Relaxed structures: Si0.03125Ge0.96875/GaAs0.75Sb0.25 on In0.125Ga0.875As(110)

Each layer is strained to the substrate's lattice, and an alloy is one quasirandom cell.

Bulk Si0.03125Ge0.96875, strained in its (110) plane (Si0.03125Ge0.96875), relaxed in r2SCAN+rVV10:
{"group": "Pmm2", "cell": {"a": 7.946, "b": 8.068, "c": 11.41}, "sites": [["Ge", "1a", 0, 0, 0.4996], ["Ge", "1b", 0, 0.5, 0.4995], ["Ge", "1b", 0, 0.5, 0.9995], ["Ge", "1c", 0.5, 0, 0.4995], ["Ge", "1c", 0.5, 0, 0.9994], ["Ge", "1d", 0.5, 0.5, 0.4995], ["Ge", "1d", 0.5, 0.5, 0.9996], ["Ge", "2e", 0.2466, 0, 0.1234], ["Ge", "2e", 0.25, 0, 0.6255], ["Ge", "2f", 0.2494, 0.5, 0.6261], ["Ge", "2f", 0.2499, 0.5, 0.1255], ["Ge", "2g", 0, 0.2465, 0.8775], ["Ge", "2g", 0, 0.25, 0.3755], ["Ge", "2h", 0.5, 0.2494, 0.3749], ["Ge", "2h", 0.5, 0.25, 0.8755], ["Ge", "4i", 0.2495, 0.2494, 0.7501], ["Ge", "4i", 0.2495, 0.2494, 0.2489], ["Si", "1a", 0, 0, 0.9996]]}

Bulk GaAs0.75Sb0.25, strained in its (110) plane (12 As, 16 Ga and 4 Sb atoms), relaxed in r2SCAN+rVV10:
32
Lattice="8.0681 0 0 0 11.41 0 0 0 8.2082" pbc="T T T"
Ga 0.016 0.007 1.046
As 2.001 4.244 1.073
As 6.066 4.246 1.088
Ga 4.029 5.638 1.118
Ga 0.004 5.657 1.135
As 2.002 10.002 1.073
As 6.067 10 1.071
Ga 4.022 11.344 1.128
Ga 6.054 2.735 3
As 0.014 1.392 3.063
As 4.018 1.394 3.06
Ga 2.01 2.809 3.073
As 4.016 7.146 3.06
As 0.015 7.151 3.058
Ga 6.063 8.54 3.077
Ga 2.002 8.562 3.06
Ga 0.09 5.739 5.019
Ga 3.939 5.713 5.035
Ga 4.036 11.368 5.023
Ga -0.001 0.031 5.111
As 1.997 4.243 5.081
Sb 6.064 4.247 5.094
As 2.002 10.006 5.079
As 6.067 10.003 5.08
As 0.02 1.397 7.201
Sb 4.025 1.395 7.195
Ga 1.934 2.928 7.185
Sb 0.016 7.146 7.197
Sb 4.016 7.146 7.195
Ga 2.017 8.749 7.192
Ga 6.05 8.72 7.178
Ga 6.146 2.861 7.285

A superlattice of the two layers (24 As, 32 Ga, 62 Ge, 8 Sb and 2 Si atoms), relaxed in r2SCAN:
128
Lattice="8.0681 0 0 0 11.41 0 0 0 32.3087" pbc="T T T"
Si 0.006 0.077 1.023
Ge 1.995 4.291 0.982
Ge 6.073 4.288 1.03
Ge 1.968 10.087 1.016
Ge 6.101 10.081 0.977
Ge 0.001 5.703 1.127
Ge 4.033 5.664 1.088
Ge 4.031 11.399 1.145
Ge 4.037 1.517 3.044
Ge 8.065 1.496 2.975
Ge 2.012 2.909 3.005
Ge 6.057 2.916 3.044
Ge 4.037 7.213 2.993
Ge 8.066 7.212 3.04
Ge 2.006 8.622 2.988
Ge 6.064 8.633 2.972
Ge 0.001 0.047 4.972
Ge 4.033 0.056 5.008
Ge 2.016 4.35 4.996
Ge 6.052 4.353 5.023
Ge -0.001 5.766 5.016
Ge 4.034 5.779 4.998
Ge 2.02 10.044 4.99
Ge 6.048 10.047 4.984
Ge 0 1.469 6.991
Ge 4.033 1.494 6.992
Ge 2.013 2.906 6.988
Ge 6.055 2.903 7
Ge 0.001 7.204 6.995
Ge 4.033 7.213 6.991
Ge 2.011 8.626 6.994
Ge 6.056 8.626 6.989
Si 0 0.063 8.956
Ge 4.033 0.058 8.973
Ge 2.016 4.345 8.98
Ge 6.051 4.345 8.983
Ge -0.001 5.763 8.976
Ge 4.034 5.763 8.969
Ge 1.986 10.08 8.977
Ge 6.081 10.079 8.976
Ge 0 1.466 10.919
Ge 4.032 7.213 10.946
Ge 4.033 1.491 10.955
Ge 2.011 2.9 10.969
Ge 6.056 2.898 10.962
Ge 0 7.203 10.957
Ge 2.01 8.628 10.964
Ge 6.057 8.628 10.968
Ge 0 0.069 12.943
Ge 4.032 0.069 12.947
Ge 6.053 4.354 12.939
Ge 4.034 5.773 12.932
Ge 8.067 5.772 12.94
Ge 2.014 4.352 12.959
Ge 2.016 10.059 12.964
Ge 6.051 10.061 12.969
Ge 2.018 2.863 14.923
Ge 6.049 2.872 14.894
Ge 2.016 8.548 14.908
Ge 6.05 8.56 14.923
Ge 4.038 1.452 14.961
Ge 8.063 1.452 14.97
Ge 4.036 7.141 14.963
Ge 8.064 7.143 14.963
As 6.048 4.228 16.94
Ga 0 5.664 16.899
Ga 4.033 5.676 16.913
As 2.019 9.935 16.934
Ga 0.003 11.353 16.901
Ga 4.028 11.357 16.876
As 2.019 4.236 16.972
As 6.047 9.928 16.973
Ga 6.052 2.662 18.834
As 0.017 1.311 18.935
As 4.014 1.312 18.896
Ga 2.013 2.743 18.937
As 0.019 7.084 18.901
As 4.015 7.079 18.937
Ga 2.011 8.503 18.936
Ga 6.058 8.468 18.974
As 1.993 4.173 20.945
Sb 6.066 4.176 20.934
Ga 3.935 5.637 20.898
Ga 0.09 5.675 20.865
As 2 9.949 20.946
Ga 4.036 11.305 20.878
As 6.07 9.947 20.953
Ga 0 11.386 20.993
Ga 1.935 2.861 23.046
Ga 6.05 8.654 23.037
As 0.022 1.333 23.079
Sb 4.027 1.331 23.051
Ga 6.15 2.796 23.135
Sb 0.016 7.078 23.05
Sb 4.017 7.077 23.056
Ga 2.017 8.681 23.051
As 2.002 4.181 25.132
As 6.068 4.181 25.145
As 2.004 9.936 25.136
As 6.067 9.933 25.132
Ga 0.015 11.351 25.128
Ga 0.005 5.592 25.2
Ga 4.03 5.571 25.186
Ga 4.024 11.28 25.195
As 0.013 1.331 27.142
As 4.019 1.331 27.129
Ga 2.011 2.745 27.122
Ga 6.053 2.676 27.062
As 0.016 7.082 27.128
As 4.02 7.071 27.133
Ga 2.008 8.49 27.113
Ga 6.063 8.47 27.124
As 1.996 4.168 29.129
Ga 3.936 5.639 29.115
Ga 0.089 5.66 29.088
As 2.006 9.93 29.123
As 6.064 9.928 29.116
Ga 4.036 11.292 29.088
Sb 6.063 4.169 29.17
Ga 0 11.352 29.174
Sb 4.023 1.374 31.243
Sb 0.021 7.137 31.239
Sb 4.012 7.149 31.239
As 0.022 1.338 31.271
Ga 1.924 2.916 31.266
Ga 6.056 8.729 31.254
Ga 2.012 8.772 31.288
Ga 6.157 2.831 31.397
